Relaxed structures from a DFT study of an O vacancy near the interface of SiO2 on Si(001)

They can include metastable forms and reference structures, such as a clean host or a free molecule. Learned potentials proposed many of the starting structures, and made any amorphous part.

A periodic cell (H6O85Si166), relaxed in r2SCAN:
257
Lattice="12.1738 0 0 0 12.1738 0 -0.3008 0.1299 29.8115" pbc="T T T"
O 0.929 8.338 0.015
O 5.983 6.024 0.114
Si 10.535 12.018 0.165
Si 2.433 8.939 0.407
Si 6.982 10.431 0.374
Si 1.389 0.664 0.551
Si 4.487 5.563 0.637
Si 11.669 7.756 0.647
Si 7.463 6.597 0.695
O 10.472 10.488 0.663
Si 9.662 3.253 0.848
Si 11.954 3.974 0.776
Si 5.728 1.97 0.916
Si 2.242 10.938 1.719
Si 3.499 7.328 1.832
Si 6.019 12.005 1.812
Si 9.698 1.205 1.936
Si 7.113 8.608 1.882
Si 10.854 9.52 1.941
Si 1.02 2.425 2.016
Si 8.411 4.888 2.003
Si 12.052 5.939 2.012
Si 4.731 3.703 2.053
Si 4.085 11.57 3.138
Si 7.801 0.603 3.223
Si 5.311 7.957 3.24
Si 0.487 10.339 3.235
Si 2.873 3.044 3.326
Si 1.745 6.623 3.267
Si 8.966 9.06 3.273
Si 11.446 1.743 3.412
Si 6.626 4.22 3.382
Si 10.201 5.518 3.393
Si 3.495 1.167 4.601
Si 5.939 6.119 4.63
Si 1.102 8.493 4.592
Si 4.705 9.774 4.592
Si 8.392 10.928 4.602
Si 7.202 2.369 4.678
Si 10.808 3.629 4.686
Si 2.325 4.864 4.698
Si 9.597 7.327 4.728
Si 12.066 12.093 4.708
Si 1.71 0.585 6.029
Si 5.332 1.777 5.98
Si 0.474 4.251 6.022
Si 4.161 5.467 6.029
Si 7.758 6.694 6.034
Si 11.465 7.924 6.015
Si 2.911 9.127 5.979
Si 6.55 10.349 5.97
Si 10.199 11.527 6.015
Si 8.999 3.021 6.051
Si 9.623 1.191 7.382
Si 1.097 2.427 7.375
Si 4.76 3.618 7.356
Si 8.38 4.86 7.389
Si 12.056 6.086 7.372
Si 3.54 7.309 7.366
Si 7.161 8.531 7.373
Si 10.827 9.725 7.395
Si 2.312 10.934 7.377
Si 5.954 12.154 7.367
Si 7.786 0.602 8.727
Si 11.446 1.825 8.737
Si 2.933 3.036 8.723
Si 6.563 4.239 8.748
Si 10.227 5.474 8.73
Si 1.714 6.688 8.726
Si 0.482 10.36 8.743
Si 4.133 11.547 8.735
Si 5.357 7.907 8.751
Si 8.996 9.11 8.75
Si 3.529 1.214 10.089
Si 7.202 2.428 10.106
Si 10.859 3.659 10.102
Si 2.348 4.865 10.093
Si 5.958 6.064 10.121
Si 9.602 7.27 10.114
Si 1.085 8.513 10.076
Si 4.749 9.736 10.101
Si 8.401 10.962 10.091
Si 12.063 12.195 10.107
Si 5.361 1.82 11.44
Si 11.444 7.893 11.445
Si 2.911 9.11 11.429
Si 10.226 11.594 11.449
Si 1.711 0.632 11.476
Si 9.029 3.073 11.464
Si 0.54 4.246 11.458
Si 4.139 5.471 11.508
Si 7.787 6.648 11.498
Si 6.575 10.366 11.45
Si 9.658 1.27 12.818
Si 4.782 3.617 12.842
Si -0.06 6.072 12.801
Si 3.503 7.325 12.844
Si 7.16 8.521 12.778
Si 10.808 9.738 12.764
Si 2.302 10.934 12.764
Si 5.969 12.197 12.819
Si 1.158 2.458 12.888
Si 8.421 4.838 12.915
Si 8.964 9.17 14.111
Si 0.474 10.304 14.096
Si 4.115 11.528 14.125
Si 7.805 0.725 14.15
Si 11.472 1.88 14.218
Si 10.334 5.483 14.187
Si 1.71 6.675 14.243
Si 5.347 7.956 14.16
Si 3.027 2.991 14.281
Si 6.554 4.207 14.276
Si 9.7 7.379 15.432
Si 8.351 11.044 15.425
Si -0.113 12.137 15.435
Si 5.96 6.149 15.492
Si 4.753 9.762 15.547
Si 3.576 1.081 15.623
Si 2.492 4.876 15.596
Si 1.031 8.523 15.562
Si 7.138 2.375 15.739
Si 10.912 3.693 15.651
Si 7.927 6.576 16.659
Si 10.256 11.417 16.722
Si 1.772 0.09 16.822
Si 2.814 9.331 16.824
Si 6.425 10.912 16.768
Si 8.871 3.537 16.895
Si 0.685 4.309 16.936
Si 11.228 8.44 16.887
Si 5.531 1.036 16.989
Si 4.293 5.559 17.021
O 8.27 5.047 17.139
O 10.706 9.934 17.256
O 2.304 10.799 17.329
O 0.412 5.768 17.61
H 4.782 4.332 17.72
H 10.001 0.126 17.891
O 7.838 7.61 17.921
O 1.309 0.763 18.23
O 1.073 3.344 18.198
O 3.059 8.405 18.17
O 6.879 10.153 18.165
O 9.201 3.082 18.437
O 11.324 7.821 18.396
Si 4.143 7.29 18.663
Si 11.705 6.326 18.844
Si 7.026 8.676 18.819
O 10.374 5.432 18.969
O 5.533 8.076 18.972
Si 1.629 2.1 19.065
Si 4.649 1.351 19.206
O 3.243 2.209 19.266
Si 9.671 4.123 19.598
O 4.348 12.029 19.798
O 3.724 6.709 20.146
O 5.716 2.1 20.179
O 0.396 6.32 20.187
O 7.841 8.843 20.202
O 0.831 1.994 20.472
O 10.774 3.383 20.479
O 8.419 4.637 20.455
H 2.147 11.052 20.615
O 6.098 5.767 20.804
H 2.441 7.935 21.074
O 8.697 11.188 21.146
Si 3.488 11.422 21.058
O 10.654 0.844 21.159
O 8.104 1.541 21.192
Si 11.57 2.191 21.192
Si 4.72 6.373 21.405
Si 6.612 2.05 21.528
Si 7.285 4.952 21.535
Si 8.139 9.719 21.532
Si 9.178 0.443 21.712
Si 0.571 6.928 21.67
O 1.748 8.03 21.735
O 4.238 10.128 21.67
O 6.715 3.552 22.123
O 11.377 7.644 22.121
O 3.401 0.394 22.204
O 5.047 7.724 22.217
O 4.042 5.239 22.333
O 6.75 9.803 22.342
O 9.256 9.064 22.477
O 5.925 1.081 22.639
O 0.851 5.647 22.622
Si 5.244 9.284 22.598
O 11.782 2.664 22.723
O 7.805 5.866 22.768
Si 4.405 1.141 23.221
O 3.978 2.693 23.242
O 10.033 4.65 23.187
Si 10.424 8.28 23.241
O 9.178 0.464 23.335
Si 3.938 4.251 23.614
Si 11.018 3.548 23.844
Si 8.993 5.698 23.855
O 9.735 7.103 24.127
Si 1.126 5.3 24.169
O 11.291 9.219 24.246
O 4.976 9.502 24.19
O 2.515 4.513 24.323
O 4.339 0.408 24.67
O 11.408 0.404 24.681
Si 9.906 0.983 24.679
O 10.064 2.593 24.733
O -0.045 4.322 24.731
O 5.11 4.582 24.689
O 1.171 6.682 24.99
O 1.769 12.089 25.027
O 4.919 7.138 25.104
O 8.445 5.133 25.257
Si 5.482 8.615 25.456
O 7.102 8.738 25.601
Si 3.194 0.131 25.779
Si 5.029 5.714 25.846
Si 0.338 12.199 25.778
Si 11.237 9.409 25.865
O 9.092 0.504 25.965
O 9.663 9.472 26.195
Si 1.169 7.394 26.438
O 2.308 8.544 26.441
O -0.144 10.75 26.359
O -0.26 8.139 26.622
O 3.132 1.455 26.724
Si 7.797 5.113 26.727
O 6.365 5.855 26.735
Si 8.14 9.338 26.703
O 3.762 5.366 26.769
O 3.336 11.037 26.77
O 0.536 1.217 26.901
O 4.84 9.016 26.892
O 7.402 3.6 27.135
O 7.668 10.825 27.109
Si 3.334 9.495 27.257
Si 8.448 12.21 27.364
Si 1.847 1.948 27.584
O 1.884 3.581 27.585
O 1.432 6.23 27.553
O 7.35 1.114 27.841
Si 2.549 5.06 27.78
O 8.796 5.83 27.78
O 8.13 8.381 27.989
Si 7.47 2.612 28.392
O 9.607 12.166 28.483
Si 8.731 7.118 28.8
O 2.949 9.358 28.823
O 1.979 1.383 29.105
O 8.844 2.984 29.139
H -0.091 4.266 29.174
O 3.182 5.184 29.262
O 10.25 7.468 29.312
O 6.239 2.746 29.479
H 5.375 10.187 29.523
O 11.792 0.407 29.762

A periodic cell (H6O85Si166, charge +2), relaxed in HSE06:
257
Lattice="12.1738 0 0 0 12.1738 0 -0.3008 0.1299 29.8115" pbc="T T T"
O 0.953 8.312 0.007
O 5.971 6.093 0.115
Si 9.391 11.268 0.106
Si 2.452 8.9 0.378
O 10.467 10.148 0.517
Si 4.479 5.61 0.616
Si 11.709 7.685 0.638
Si 7.149 10.54 0.59
Si 7.465 6.636 0.657
Si 1.758 0.734 0.806
Si 11.924 3.97 0.76
Si 5.773 2.094 0.903
Si 9.629 3.328 0.89
O 9.851 0.349 1.001
Si 3.503 7.346 1.846
Si 2.27 10.85 1.775
Si 7.196 8.589 1.935
Si 10.894 9.425 1.944
Si 6.088 12.179 1.904
Si 8.401 4.97 2.008
Si 12.083 5.904 2.021
Si 0.953 2.471 2.073
Si 4.73 3.775 2.055
Si 9.614 1.425 2.209
Si 5.314 8.018 3.237
Si 4.132 11.587 3.167
Si 2.887 3.069 3.336
Si 1.751 6.644 3.28
Si 9.02 9.088 3.337
Si 0.456 10.367 3.255
Si 7.773 0.701 3.439
Si 6.633 4.268 3.393
Si 10.214 5.553 3.398
Si 11.458 1.776 3.554
Si 3.518 1.201 4.613
Si 5.956 6.173 4.628
Si 1.103 8.516 4.602
Si 4.728 9.796 4.632
Si 10.814 3.702 4.744
Si 2.33 4.896 4.714
Si 8.411 10.952 4.667
Si 7.16 2.481 4.798
Si 9.622 7.339 4.77
Si 12.086 12.095 4.77
Si 5.308 1.831 6.05
Si 4.175 5.508 6.03
Si 11.484 7.952 6.047
Si 2.911 9.155 5.993
Si 6.566 10.373 6.015
Si 1.741 0.598 6.052
Si 9.011 3.074 6.108
Si 0.491 4.297 6.059
Si 7.768 6.72 6.055
Si 10.214 11.55 6.071
Si 9.632 1.227 7.413
Si 1.113 2.454 7.385
Si 4.747 3.675 7.395
Si 8.386 4.905 7.432
Si 12.076 6.124 7.408
Si 3.546 7.339 7.377
Si 7.168 8.549 7.402
Si 10.841 9.743 7.432
Si 2.332 10.956 7.402
Si 5.961 12.187 7.394
Si 7.793 0.632 8.748
Si 2.928 3.076 8.749
Si 11.462 1.853 8.751
Si 6.566 4.27 8.773
Si 10.242 5.511 8.755
Si 1.731 6.722 8.751
Si 5.361 7.927 8.768
Si 9.005 9.13 8.775
Si 0.496 10.388 8.764
Si 4.146 11.57 8.759
Si -0.102 0.05 10.118
Si 3.537 1.244 10.097
Si 7.206 2.455 10.12
Si 10.87 3.687 10.112
Si 2.349 4.897 10.116
Si 5.96 6.091 10.141
Si 9.61 7.296 10.137
Si 1.098 8.543 10.093
Si 4.759 9.758 10.115
Si 8.407 10.987 10.102
Si 5.367 1.843 11.447
Si 2.922 9.135 11.44
Si 1.72 0.659 11.48
Si 9.038 3.098 11.467
Si 0.544 4.272 11.471
Si 4.144 5.492 11.522
Si 7.793 6.668 11.51
Si 11.454 7.921 11.454
Si 6.583 10.389 11.458
Si 10.233 11.62 11.453
Si 9.661 1.293 12.816
Si 4.786 3.636 12.847
Si -0.056 6.098 12.802
Si 3.508 7.346 12.848
Si 7.166 8.543 12.779
Si 10.814 9.764 12.761
Si 2.309 10.96 12.761
Si 5.976 12.22 12.82
Si 1.167 2.481 12.889
Si 8.425 4.856 12.919
Si 7.809 0.747 14.149
Si 8.97 9.196 14.103
Si 0.481 10.323 14.085
Si 4.121 11.552 14.116
Si 11.478 1.897 14.206
Si 10.339 5.504 14.179
Si 1.715 6.695 14.239
Si 5.354 7.975 14.153
Si 3.032 3.01 14.282
Si 6.558 4.22 14.275
Si 9.703 7.401 15.412
Si 8.357 11.065 15.415
Si -0.112 12.152 15.417
Si 5.962 6.163 15.477
Si 1.037 8.543 15.547
Si 4.757 9.784 15.527
Si 3.581 1.096 15.613
Si 10.917 3.709 15.63
Si 2.493 4.897 15.588
Si 7.134 2.387 15.738
Si 7.931 6.593 16.635
Si 6.427 10.927 16.747
Si 10.264 11.432 16.71
Si 1.773 0.1 16.8
Si 2.822 9.349 16.803
Si 8.877 3.555 16.87
Si 0.686 4.318 16.922
Si 11.233 8.456 16.865
Si 5.528 1.038 16.984
Si 4.296 5.57 17.001
O 8.281 5.064 17.098
O 10.716 9.949 17.226
O 2.314 10.815 17.299
O 0.394 5.768 17.594
H 4.78 4.339 17.691
H 10.014 0.136 17.882
O 7.841 7.629 17.889
O 3.073 8.415 18.136
O 6.872 10.158 18.136
O 1.295 0.769 18.2
O 1.085 3.343 18.167
O 9.214 3.102 18.405
O 11.323 7.831 18.367
Si 4.149 7.3 18.637
Si 11.697 6.341 18.825
Si 7.026 8.685 18.79
O 5.539 8.075 18.942
Si 1.622 2.098 19.04
O 10.367 5.455 18.973
Si 4.632 1.327 19.208
O 3.232 2.189 19.245
Si 9.669 4.135 19.576
O 4.328 12.013 19.812
O 3.727 6.72 20.118
O 5.691 2.077 20.18
O 0.4 6.345 20.16
O 7.833 8.85 20.174
O 0.817 1.994 20.44
O 8.409 4.622 20.43
O 10.767 3.39 20.456
H 2.145 10.994 20.622
O 6.087 5.745 20.773
H 2.448 7.941 21.046
O 10.633 0.851 21.116
O 8.688 11.182 21.124
Si 3.481 11.38 21.066
O 8.07 1.519 21.186
Si 11.557 2.19 21.154
Si 4.715 6.355 21.37
Si 6.586 2.038 21.526
Si 7.274 4.934 21.504
Si 8.131 9.716 21.505
Si 0.571 6.963 21.633
Si 9.166 0.438 21.674
O 1.755 8.05 21.704
O 4.244 10.098 21.688
O 6.702 3.543 22.103
O 11.382 7.69 22.074
O 3.381 0.334 22.229
O 5.052 7.686 22.21
O 4.029 5.219 22.289
O 6.752 9.778 22.333
O 9.249 9.074 22.456
O 0.829 5.692 22.603
Si 5.256 9.241 22.588
O 5.892 1.093 22.655
O 11.766 2.651 22.693
O 7.792 5.85 22.737
Si 4.367 1.132 23.213
O 3.901 2.671 23.192
O 10.019 4.641 23.161
Si 10.419 8.286 23.199
O 9.192 0.464 23.299
Si 3.9 4.227 23.555
Si 11.016 3.549 23.804
Si 8.986 5.699 23.809
Si 1.111 5.316 24.132
O 9.738 7.097 24.07
O 11.278 9.204 24.234
O 5.005 9.416 24.194
O 2.494 4.526 24.28
Si 9.9 0.997 24.633
O 5.07 4.51 24.649
O 4.297 0.445 24.693
O 11.389 0.397 24.706
O 10.074 2.597 24.712
O -0.053 4.329 24.691
O 1.168 6.677 24.992
O 1.738 12.073 25.08
O 8.438 5.162 25.227
O 4.84 7.046 25.154
Si 5.453 8.507 25.453
O 7.076 8.517 25.634
Si 3.173 0.116 25.796
Si 4.981 5.598 25.834
Si 11.195 9.378 25.843
Si 0.296 12.161 25.8
O 9.053 0.537 25.915
O 9.61 9.449 26.145
Si 1.132 7.369 26.437
O -0.197 10.716 26.366
O 2.264 8.526 26.512
O 11.874 8.111 26.613
Si 8.087 9.296 26.63
Si 7.806 5.104 26.69
O 6.311 5.696 26.736
O 3.09 1.41 26.795
O 3.729 5.217 26.768
O 7.477 10.789 26.827
O 3.349 11.012 26.769
O 4.825 8.965 26.885
O 0.485 1.16 26.964
O 7.585 3.566 27.142
Si 8.31 12.121 27.186
Si 3.335 9.473 27.251
O 1.407 6.188 27.542
Si 1.789 1.911 27.598
O 1.834 3.531 27.693
O 8.747 5.921 27.732
O 7.334 1.067 27.834
Si 2.517 5.022 27.789
O 8.164 8.518 28.05
Si 7.52 2.567 28.376
O 9.361 11.734 28.359
Si 8.733 7.179 28.77
O 3.014 9.382 28.85
O 1.879 1.299 29.141
H -0.093 4.24 29.17
H 6.042 10.481 29.171
O 8.836 2.85 29.251
O 3.166 5.216 29.265
O 10.25 7.435 29.338
O 6.238 2.761 29.409

A periodic cell (H6O85Si166, charge +1, net moment 1 μB), relaxed in HSE06:
257
Lattice="12.1738 0 0 0 12.1738 0 -0.3008 0.1299 29.8115" pbc="T T T"
O 0.946 8.312 0.02
O 5.966 6.086 0.123
Si 9.355 11.252 0.11
Si 2.436 8.934 0.408
O 10.433 10.144 0.537
Si 1.44 0.619 0.602
Si 4.47 5.604 0.625
Si 7.118 10.526 0.597
Si 7.457 6.63 0.673
Si 11.704 7.686 0.652
Si 11.933 3.937 0.794
Si 5.74 2.074 0.91
Si 9.628 3.326 0.903
O 9.757 0.352 0.993
Si 2.256 10.915 1.743
Si 3.492 7.347 1.847
Si 6.065 12.164 1.919
Si 0.975 2.378 2.022
Si 8.392 4.962 2.02
Si 12.079 5.893 2.022
Si 7.182 8.582 1.95
Si 10.889 9.427 1.957
Si 4.709 3.763 2.06
Si 9.591 1.42 2.217
Si 5.299 8.007 3.249
Si 0.475 10.367 3.234
Si 4.105 11.551 3.156
Si 2.846 3.056 3.311
Si 1.745 6.636 3.285
Si 9.013 9.082 3.344
Si 7.754 0.693 3.445
Si 6.614 4.259 3.393
Si 10.211 5.547 3.403
Si 11.469 1.77 3.52
Si 3.509 1.191 4.588
Si 5.946 6.162 4.633
Si 1.096 8.516 4.594
Si 4.725 9.796 4.637
Si 10.809 3.681 4.731
Si 2.328 4.877 4.707
Si 8.4 10.946 4.674
Si 7.143 2.473 4.802
Si 9.614 7.331 4.774
Si 12.075 12.088 4.75
Si 1.733 0.591 6.034
Si 5.285 1.819 6.041
Si 0.483 4.287 6.05
Si 4.16 5.5 6.032
Si 11.482 7.946 6.043
Si 2.905 9.147 5.99
Si 6.559 10.359 6.022
Si 9.005 3.066 6.1
Si 7.759 6.712 6.058
Si 10.213 11.543 6.064
Si 9.624 1.218 7.407
Si 1.105 2.443 7.374
Si 4.737 3.665 7.392
Si 8.38 4.894 7.429
Si 12.068 6.113 7.401
Si 3.538 7.333 7.375
Si 7.165 8.54 7.407
Si 10.834 9.737 7.428
Si 2.322 10.952 7.392
Si 5.951 12.181 7.389
Si 7.785 0.625 8.742
Si 11.455 1.846 8.743
Si 2.917 3.067 8.744
Si 1.722 6.713 8.746
Si 6.557 4.26 8.769
Si 10.235 5.503 8.752
Si 5.353 7.92 8.767
Si 9.002 9.122 8.775
Si 0.49 10.382 8.759
Si 4.135 11.563 8.753
Si 12.064 0.043 10.113
Si 3.528 1.237 10.093
Si 7.199 2.447 10.117
Si 10.863 3.679 10.107
Si 2.339 4.889 10.111
Si 5.952 6.082 10.137
Si 9.604 7.288 10.135
Si 1.09 8.536 10.088
Si 4.75 9.752 10.111
Si 8.4 10.981 10.098
Si 5.358 1.836 11.444
Si 2.914 9.128 11.435
Si 10.226 11.614 11.449
Si 1.711 0.653 11.477
Si 9.031 3.09 11.464
Si 0.535 4.265 11.468
Si 4.135 5.484 11.518
Si 7.785 6.661 11.506
Si 11.448 7.914 11.452
Si 6.576 10.383 11.454
Si 9.654 1.287 12.814
Si 4.777 3.629 12.844
Si -0.063 6.091 12.801
Si 3.501 7.339 12.844
Si 7.159 8.537 12.775
Si 10.807 9.758 12.759
Si 2.3 10.953 12.758
Si 5.968 12.213 12.817
Si 1.158 2.475 12.887
Si 8.418 4.85 12.916
Si 7.802 0.741 14.145
Si 5.346 7.969 14.149
Si 8.962 9.189 14.099
Si 0.473 10.318 14.083
Si 4.112 11.546 14.113
Si 11.47 1.892 14.207
Si 10.331 5.497 14.178
Si 1.708 6.689 14.236
Si 3.024 3.004 14.279
Si 6.55 4.214 14.271
Si 9.695 7.395 15.411
Si 8.35 11.059 15.412
Si -0.119 12.147 15.417
Si 5.955 6.158 15.475
Si 1.03 8.537 15.545
Si 4.749 9.778 15.524
Si 3.572 1.09 15.611
Si 10.909 3.704 15.632
Si 2.486 4.892 15.586
Si 7.127 2.382 15.734
Si 7.923 6.588 16.634
Si 6.419 10.921 16.743
Si 10.256 11.425 16.708
Si 1.766 0.094 16.8
Si 2.815 9.343 16.802
Si 8.867 3.55 16.87
Si 0.679 4.313 16.922
Si 11.226 8.449 16.863
Si 5.521 1.033 16.978
Si 4.289 5.567 17
O 8.27 5.059 17.099
O 10.709 9.942 17.227
O 2.306 10.809 17.301
O 0.392 5.761 17.602
H 4.774 4.337 17.692
H 10.004 0.128 17.88
O 7.832 7.623 17.89
O 3.067 8.41 18.137
O 6.864 10.154 18.134
O 1.291 0.762 18.203
O 1.082 3.336 18.165
O 9.198 3.099 18.409
O 11.317 7.826 18.365
Si 4.143 7.296 18.638
Si 11.687 6.335 18.827
Si 7.019 8.682 18.789
O 5.533 8.072 18.945
Si 1.618 2.092 19.04
O 10.355 5.45 18.966
Si 4.629 1.321 19.201
O 3.229 2.184 19.245
Si 9.659 4.132 19.576
O 4.326 12.006 19.804
O 3.722 6.715 20.119
O 5.693 2.07 20.17
O 0.378 6.338 20.168
O 7.83 8.851 20.172
O 0.813 1.995 20.441
O 8.405 4.625 20.437
O 10.762 3.388 20.451
H 2.137 10.998 20.612
O 6.085 5.748 20.779
H 2.433 7.934 21.038
O 10.631 0.852 21.118
O 8.691 11.179 21.127
Si 3.472 11.385 21.06
O 8.068 1.514 21.188
Si 11.553 2.192 21.157
Si 4.71 6.357 21.374
Si 6.581 2.031 21.521
Si 7.268 4.933 21.51
Si 8.123 9.716 21.506
Si 0.554 6.968 21.637
Si 9.166 0.436 21.682
O 1.736 8.059 21.686
O 4.228 10.105 21.692
O 6.695 3.537 22.097
O 11.366 7.695 22.077
O 3.37 0.352 22.208
O 5.043 7.694 22.205
O 4.026 5.219 22.292
O 6.737 9.788 22.32
O 9.229 9.066 22.463
O 5.884 1.086 22.644
O 0.822 5.703 22.61
Si 5.244 9.249 22.591
O 11.761 2.66 22.692
O 7.781 5.843 22.749
Si 4.36 1.13 23.209
O 3.906 2.672 23.197
O 10.008 4.638 23.165
Si 10.405 8.284 23.208
O 9.194 0.462 23.303
Si 3.896 4.229 23.562
Si 11.009 3.55 23.809
Si 8.975 5.692 23.823
Si 1.104 5.324 24.141
O 9.727 7.091 24.076
O 11.262 9.207 24.237
O 5 9.426 24.193
O 2.484 4.525 24.273
Si 9.904 0.992 24.642
O 4.292 0.418 24.671
O 11.396 0.403 24.705
O 10.068 2.594 24.711
O -0.063 4.337 24.692
O 5.064 4.52 24.654
O 1.168 6.683 25
O 4.837 7.058 25.139
O 1.735 12.051 25.07
O 8.432 5.153 25.239
Si 5.442 8.517 25.458
O 7.066 8.524 25.635
Si 3.168 0.117 25.789
Si 4.974 5.616 25.835
Si 11.184 9.384 25.85
Si 0.302 12.166 25.807
O 9.056 0.527 25.918
O 9.598 9.449 26.145
Si 1.129 7.38 26.448
O -0.209 10.722 26.365
O 2.252 8.545 26.509
O 11.864 8.114 26.61
Si 8.075 9.299 26.639
O 3.094 1.437 26.739
Si 7.795 5.109 26.705
O 6.306 5.718 26.73
O 3.718 5.25 26.762
O 7.464 10.793 26.82
O 3.348 11.023 26.776
O 4.809 8.969 26.886
O 0.504 1.162 26.959
O 7.553 3.576 27.159
Si 8.304 12.119 27.191
Si 3.322 9.485 27.267
O 1.404 6.204 27.549
Si 1.816 1.918 27.606
O 1.833 3.55 27.645
O 8.739 5.929 27.738
O 7.334 1.074 27.826
Si 2.51 5.029 27.789
O 8.152 8.518 28.054
Si 7.502 2.569 28.392
O 9.343 11.711 28.361
Si 8.725 7.183 28.786
O 2.998 9.381 28.858
O 1.974 1.353 29.124
H -0.124 4.238 29.192
H 5.998 10.453 29.189
O 8.816 2.867 29.258
O 3.167 5.215 29.26
O 10.242 7.443 29.345
O 6.213 2.737 29.416
